Relaxed structures: Pm-3m TmMg(110) on Pnma La2TiO5(010)

6 cells of TmMg(110) on 1 of La2TiO5(010), with [1-10] along [100]; the film is strained by +4.1% and +1.5% in the plane and −0.7% along its normal. The learned potential PET-MAD placed the film on the substrate, for up to three pairs of terminations. DFT then relaxed up to 6 Å on each side of the interface, with the rest of the substrate held and the rest of the film rigid, and the same atoms of each slab alone.

The interface (40 La, 30 Mg, 100 O, 20 Ti and 30 Tm atoms), relaxed in r2SCAN+rVV10:
220
Lattice="10.9959 0 0 0 11.378 0 0 0 44.8" pbc="T T F"
O 2.471 0.378 6.823
O 8.006 5.296 6.827
O 2.8 8.45 6.807
O 8.223 8.612 6.814
O 8.39 1.466 6.997
La 1.163 2.477 6.964
La 6.654 3.238 6.973
O 2.894 4.239 6.996
La 1.599 6.309 6.973
La 7.104 10.788 6.968
O 5.636 1.215 7.072
O 0.144 4.488 7.069
O 0.237 9.837 7.191
Ti 1.979 10.04 7.248
Ti 7.465 6.992 7.264
O 5.716 7.062 7.264
O 5.689 10.203 8.744
La 4.096 0.742 8.789
Ti 8.903 1.487 8.8
O 10.622 2.016 8.806
O 5.122 3.681 8.812
Ti 3.405 4.214 8.797
La 9.605 4.941 8.795
O 2.97 6.079 8.842
O 0.19 6.861 8.755
La 4.372 8.165 8.776
La 9.856 8.894 8.77
O 8.484 10.995 8.837
O 2.425 2.567 8.871
O 7.918 3.13 8.874
O 8.188 7.001 8.983
O 2.672 10.05 8.979
O 5.405 1.148 10.816
O 8.385 1.412 10.831
La 1.071 2.438 10.838
La 6.563 3.254 10.839
O 2.889 4.277 10.833
O 10.908 4.539 10.823
La 1.512 6.38 10.832
O 5.901 7.596 10.809
O 3.063 8.301 10.831
O 8.558 8.766 10.83
O 0.398 9.471 10.809
La 7.012 10.691 10.829
O 2.489 0.404 10.873
O 7.98 5.28 10.88
Ti 7.608 7.12 10.906
Ti 2.107 9.944 10.903
La 4.004 0.696 12.792
Ti 8.868 1.455 12.792
O 10.588 1.934 12.792
O 2.409 2.604 12.792
O 7.906 3.085 12.792
O 5.09 3.755 12.792
Ti 3.371 4.234 12.792
La 9.502 4.993 12.792
O 3.003 6.08 12.792
O 0.092 6.853 12.792
O 8.112 7.106 12.792
La 4.445 8.131 12.792
La 9.943 8.936 12.792
O 2.614 9.961 12.792
O 5.59 10.214 12.792
O 8.501 10.988 12.792
O 2.495 0.391 14.752
O 5.406 1.163 14.752
O 8.382 1.417 14.752
La 1.053 2.442 14.752
La 6.551 3.247 14.752
O 2.884 4.272 14.752
O 10.904 4.526 14.752
O 7.993 5.298 14.752
La 1.494 6.385 14.752
Ti 7.625 7.144 14.752
O 5.906 7.623 14.752
O 3.089 8.293 14.752
O 8.587 8.774 14.752
O 0.408 9.444 14.752
Ti 2.127 9.923 14.752
La 6.992 10.682 14.752
La 4.004 0.696 16.711
Ti 8.868 1.455 16.711
O 10.588 1.934 16.711
O 2.409 2.604 16.711
O 7.906 3.085 16.711
O 5.09 3.755 16.711
Ti 3.371 4.234 16.711
La 9.502 4.993 16.711
O 3.003 6.08 16.711
O 0.092 6.853 16.711
O 8.112 7.106 16.711
La 4.445 8.131 16.711
La 9.943 8.936 16.711
O 2.614 9.961 16.711
O 5.59 10.214 16.711
O 8.501 10.988 16.711
O 2.495 0.391 18.671
O 5.406 1.163 18.671
O 8.382 1.417 18.671
La 1.053 2.442 18.671
La 6.551 3.247 18.671
O 2.884 4.272 18.671
O 10.904 4.526 18.671
O 7.993 5.298 18.671
La 1.494 6.385 18.671
Ti 7.625 7.144 18.671
O 5.906 7.623 18.671
O 3.089 8.293 18.671
O 8.587 8.774 18.671
O 0.408 9.444 18.671
Ti 2.127 9.923 18.671
La 6.992 10.682 18.671
La 3.998 0.69 20.599
Ti 8.889 1.458 20.632
O 2.419 2.614 20.638
O 7.917 3.076 20.636
Ti 3.392 4.231 20.633
La 9.496 4.998 20.599
O 3.04 6.087 20.625
O 0.103 6.863 20.622
O 8.084 7.092 20.637
La 4.448 8.144 20.634
La 9.948 8.923 20.634
O 2.586 9.974 20.637
O 5.601 10.202 20.62
O 8.539 10.979 20.625
O 10.603 1.952 20.662
O 5.106 3.738 20.66
O 5.428 1.134 22.507
O 10.926 4.551 22.511
O 2.514 0.428 22.604
O 8.417 1.407 22.596
La 1.091 2.49 22.626
La 6.585 3.199 22.623
O 2.925 4.281 22.597
O 8.012 5.26 22.603
La 1.554 6.37 22.573
Ti 7.593 7.1 22.628
O 5.874 7.591 22.643
O 3.08 8.355 22.624
O 8.577 8.711 22.621
O 0.375 9.477 22.645
Ti 2.095 9.966 22.631
La 7.05 10.693 22.57
La 4.091 0.813 24.419
La 9.587 4.879 24.419
O 0.18 6.804 24.515
La 4.412 8.214 24.538
La 9.909 8.848 24.535
O 5.679 10.262 24.514
Ti 8.97 1.456 24.569
O 10.613 2.392 24.643
O 5.113 3.274 24.637
Ti 3.477 4.233 24.578
O 2.955 6.143 24.623
O 8.078 7.025 24.617
O 2.576 10.041 24.62
O 8.46 10.924 24.62
O 2.43 2.636 24.689
O 7.929 3.056 24.682
Tm 1.468 6.428 26.197
Tm 6.969 10.64 26.194
Tm 1.076 2.657 26.32
Tm 6.574 3.035 26.313
Tm 7.374 6.857 26.617
Tm 1.881 10.21 26.62
Mg 9.64 0.77 27.522
Mg 4.186 4.969 27.509
Mg 4.3 0.885 27.695
Mg 9.794 4.808 27.696
Mg 4.545 8.502 27.745
Mg 10.036 8.579 27.743
Mg 1.586 0.964 29.588
Mg 7.044 0.951 29.617
Mg 7.082 4.741 29.587
Mg 1.549 4.758 29.611
Mg 1.609 8.482 29.677
Mg 7.108 8.602 29.673
Tm 9.828 2.793 30.077
Tm 4.326 2.918 30.068
Tm 4.326 6.62 30.178
Tm 9.814 6.659 30.157
Tm 4.312 10.424 30.159
Tm 9.827 10.468 30.172
Mg 4.334 0.957 32.595
Mg 9.832 0.957 32.595
Tm 1.585 2.854 32.595
Tm 7.083 2.854 32.595
Mg 4.334 4.75 32.595
Mg 9.832 4.75 32.595
Tm 1.585 6.646 32.595
Tm 7.083 6.646 32.595
Mg 4.334 8.543 32.595
Mg 9.832 8.543 32.595
Tm 1.585 10.439 32.595
Tm 7.083 10.439 32.595
Mg 1.592 0.958 35.235
Mg 7.09 0.958 35.235
Mg 1.592 4.751 35.235
Mg 7.09 4.751 35.235
Mg 1.592 8.543 35.235
Mg 7.09 8.543 35.235
Tm 4.335 2.854 35.315
Tm 9.833 2.854 35.315
Tm 4.335 6.647 35.315
Tm 9.833 6.647 35.315
Tm 4.335 10.44 35.315
Tm 9.833 10.44 35.315
Tm 1.588 2.853 37.823
Tm 7.085 2.853 37.823
Tm 1.588 6.646 37.823
Tm 7.085 6.646 37.823
Tm 1.588 10.439 37.823
Tm 7.085 10.439 37.823
Mg 4.338 0.959 37.993
Mg 9.835 0.959 37.993
Mg 4.338 4.751 37.993
Mg 9.835 4.751 37.993
Mg 4.338 8.544 37.993
Mg 9.835 8.544 37.993

The strained slab of Pm-3m TmMg(110) alone (30 Mg and 30 Tm atoms), relaxed in r2SCAN+rVV10:
60
Lattice="10.9959 0 0 0 11.378 0 0 0 24" pbc="T T F"
Mg 4.377 0.956 6.636
Mg 9.875 0.956 6.636
Mg 4.377 4.749 6.636
Mg 9.875 4.749 6.636
Mg 4.377 8.542 6.636
Mg 9.875 8.542 6.636
Tm 1.628 2.853 6.942
Tm 7.126 2.853 6.942
Tm 1.628 6.645 6.942
Tm 7.126 6.645 6.942
Tm 1.628 10.438 6.942
Tm 7.126 10.438 6.942
Tm 4.377 2.853 9.278
Tm 9.875 2.853 9.278
Tm 4.377 6.645 9.278
Tm 9.875 6.645 9.278
Tm 4.377 10.438 9.278
Tm 9.875 10.438 9.278
Mg 1.628 0.956 9.457
Mg 7.126 0.956 9.457
Mg 1.628 4.749 9.457
Mg 7.126 4.749 9.457
Mg 1.628 8.542 9.457
Mg 7.126 8.542 9.457
Mg 4.373 0.956 12.004
Mg 9.871 0.956 12.004
Tm 1.624 2.853 12.004
Tm 7.122 2.853 12.004
Mg 4.373 4.749 12.004
Mg 9.871 4.749 12.004
Tm 1.624 6.645 12.004
Tm 7.122 6.645 12.004
Mg 4.373 8.542 12.004
Mg 9.871 8.542 12.004
Tm 1.624 10.438 12.004
Tm 7.122 10.438 12.004
Mg 1.631 0.957 14.643
Mg 7.129 0.957 14.643
Mg 1.631 4.75 14.643
Mg 7.129 4.75 14.643
Mg 1.631 8.542 14.643
Mg 7.129 8.542 14.643
Tm 4.374 2.853 14.724
Tm 9.872 2.853 14.724
Tm 4.374 6.646 14.724
Tm 9.872 6.646 14.724
Tm 4.374 10.439 14.724
Tm 9.872 10.439 14.724
Tm 1.627 2.852 17.232
Tm 7.125 2.852 17.232
Tm 1.627 6.645 17.232
Tm 7.125 6.645 17.232
Tm 1.627 10.438 17.232
Tm 7.125 10.438 17.232
Mg 4.377 0.957 17.402
Mg 9.875 0.957 17.402
Mg 4.377 4.75 17.402
Mg 9.875 4.75 17.402
Mg 4.377 8.543 17.402
Mg 9.875 8.543 17.402
